Relaxed structures: P63/mmc C(0001) on P3121 GaPO4(0001)

8 cells of C(0001) on 2 of GaPO4(0001), with [11-20] along [1-210]; the film is strained by −1.4% and −1.4% in the plane and +0.2% along its normal. The learned potential PET-MAD placed the film on the substrate, for up to three pairs of terminations. DFT then relaxed up to 6 Å on each side of the interface, with the rest of the substrate held and the rest of the film rigid, and the same atoms of each slab alone.

The interface (C64Ga12O48P12), relaxed in r2SCAN+rVV10:
136
Lattice="2.4212 4.1936 0 -7.2635 4.1936 0 0 0 48" pbc="T T F"
O -1.464 2.099 6.757
O -3.895 6.525 7.01
O 0.728 1.826 8.039
Ga -5.223 7.281 8.025
P -0.837 1.949 8.056
O -1.665 5.71 8.125
P -3.115 5.874 8.216
O -3.901 4.631 8.681
O 1.206 4.619 8.697
O -1.217 2.87 9.241
O -3.678 7.025 9.318
Ga -0.253 4.249 9.935
Ga -5.021 4.179 10.026
O -6.046 5.518 10.709
O -1.23 5.543 10.709
O 0.737 3.635 11.413
O -4.097 3.656 11.507
P -3.514 2.301 11.896
P 1.329 2.301 11.896
O -2.047 2.497 12.289
O -4.468 6.691 12.289
O 0.598 1.702 13.102
O -1.823 5.895 13.102
Ga -1.096 1.898 13.735
Ga -3.517 6.092 13.735
O -4.194 4.527 14.368
O 0.649 4.527 14.368
O -1.139 3.021 15.181
O -3.56 7.215 15.181
P -5.078 4.194 15.574
P -0.236 4.194 15.574
O -5.982 5.366 15.966
O -1.139 5.366 15.966
O -4.194 3.86 16.779
O 0.649 3.86 16.779
Ga -3.517 2.295 17.412
Ga 1.325 2.295 17.412
O -1.823 2.492 18.045
O -4.244 6.685 18.045
O 0.374 1.696 18.858
O -2.047 5.89 18.858
P -1.093 1.893 19.251
P -3.514 6.086 19.251
O -4.077 4.718 19.643
O 0.765 4.718 19.643
O -1.246 2.825 20.456
O -3.667 7.018 20.456
Ga -5.071 4.194 21.089
Ga -0.229 4.194 21.089
O -6.089 5.562 21.722
O -1.246 5.562 21.722
O -4.077 3.67 22.535
O 0.765 3.67 22.535
P 1.289 2.294 22.924
P -3.548 2.284 22.96
O -4.517 6.663 23.351
O -2.11 2.458 23.472
O 0.513 1.685 24.091
O -1.942 5.88 24.123
Ga -3.621 6.05 24.799
Ga -1.062 1.877 24.923
O -4.235 4.444 25.524
O 0.537 4.546 25.5
O -1.495 3.289 26.232
O -3.777 7.236 26.16
P -5.536 4.367 26.591
O -6.434 5.528 26.646
P -0.34 4.403 26.774
Ga -3.251 3.256 26.905
O -1.258 5.678 26.882
O -4.611 4.064 27.832
O 0.278 3.965 28.01
C -0.543 0.581 30.742
C -1.754 1.278 30.73
C 0.667 1.282 30.74
C -4.177 2.678 30.697
C -1.752 2.677 30.712
C -5.386 3.38 30.719
C -2.965 3.376 30.688
C -0.541 3.376 30.743
C 1.878 3.378 30.746
C -5.386 4.778 30.726
C -2.965 4.776 30.693
C -0.543 4.773 30.731
C -4.175 5.475 30.715
C -1.752 5.473 30.702
C -4.175 6.874 30.729
C 0.668 2.68 30.75
C -1.759 1.342 34.14
C 0.664 1.341 34.141
C -2.969 2.042 34.134
C -0.546 2.038 34.141
C -5.392 3.437 34.135
C -2.966 3.441 34.133
C -0.542 3.437 34.14
C 1.874 3.433 34.142
C -6.602 4.136 34.139
C -4.18 4.134 34.133
C -1.752 4.135 34.134
C 0.668 4.138 34.141
C -4.175 5.532 34.135
C -1.756 5.533 34.134
C -5.386 6.229 34.139
C -2.965 6.233 34.133
C -0.615 0.687 37.488
C -3.036 2.085 37.488
C -0.615 2.085 37.488
C -4.246 2.784 37.488
C -1.825 2.784 37.488
C 0.596 2.784 37.488
C -6.668 4.182 37.488
C -4.246 4.182 37.488
C -1.825 4.182 37.488
C 0.596 4.182 37.488
C -5.457 4.881 37.488
C -3.036 4.881 37.488
C -0.615 4.881 37.488
C -5.457 6.279 37.488
C -3.036 6.279 37.488
C -4.246 6.978 37.488
C -1.839 1.382 41.015
C 0.582 1.382 41.015
C -3.05 2.08 41.015
C -0.629 2.08 41.015
C -5.471 3.478 41.015
C -3.05 3.478 41.015
C -0.629 3.478 41.015
C 1.792 3.479 41.015
C -6.682 4.177 41.015
C -4.261 4.177 41.015
C -1.839 4.177 41.015
C 0.582 4.177 41.015
C -4.26 5.575 41.015
C -1.839 5.575 41.015
C -5.471 6.274 41.015
C -3.05 6.274 41.015

The strained slab of P63/mmc C(0001) alone (C64), relaxed in r2SCAN+rVV10:
64
Lattice="2.4212 4.1936 0 -7.2635 4.1936 0 0 0 24" pbc="T T F"
C -0.457 0.581 6.738
C -1.667 1.28 6.738
C -4.088 2.678 6.738
C -1.667 2.678 6.738
C 0.754 2.678 6.737
C -5.299 3.376 6.737
C -2.878 3.377 6.737
C -0.457 3.376 6.738
C -5.299 4.774 6.738
C -2.878 4.775 6.737
C -0.457 4.774 6.738
C -6.51 5.473 6.738
C -4.089 5.474 6.738
C -1.667 5.473 6.738
C -4.089 6.871 6.738
C -5.299 7.571 6.738
C -1.636 1.29 10.264
C -2.846 1.988 10.264
C -0.425 1.988 10.264
C -5.267 3.386 10.264
C -2.846 3.386 10.264
C -0.425 3.386 10.264
C -6.478 4.085 10.264
C -4.057 4.085 10.264
C -1.636 4.085 10.264
C 0.785 4.085 10.264
C -6.478 5.483 10.264
C -4.057 5.483 10.264
C -1.636 5.483 10.264
C -5.268 6.182 10.264
C -2.846 6.182 10.264
C -5.267 7.58 10.264
C -0.394 0.59 13.735
C -2.815 1.987 13.735
C -0.394 1.987 13.735
C -4.026 2.686 13.735
C -1.605 2.686 13.735
C 0.816 2.686 13.735
C -6.447 4.084 13.735
C -4.026 4.084 13.735
C -1.605 4.084 13.735
C 0.816 4.084 13.735
C -5.237 4.783 13.735
C -2.815 4.783 13.735
C -0.394 4.783 13.735
C -5.237 6.181 13.735
C -2.815 6.181 13.735
C -4.026 6.88 13.735
C -1.619 1.284 17.263
C -2.83 1.982 17.263
C -0.408 1.982 17.263
C -5.251 3.381 17.263
C -2.829 3.381 17.263
C -0.408 3.381 17.263
C -6.461 4.079 17.263
C -4.04 4.079 17.263
C -1.619 4.079 17.263
C 0.802 4.079 17.263
C -6.461 5.478 17.263
C -4.04 5.477 17.263
C -1.619 5.478 17.263
C -5.251 6.176 17.263
C -2.83 6.176 17.263
C -5.251 7.574 17.263
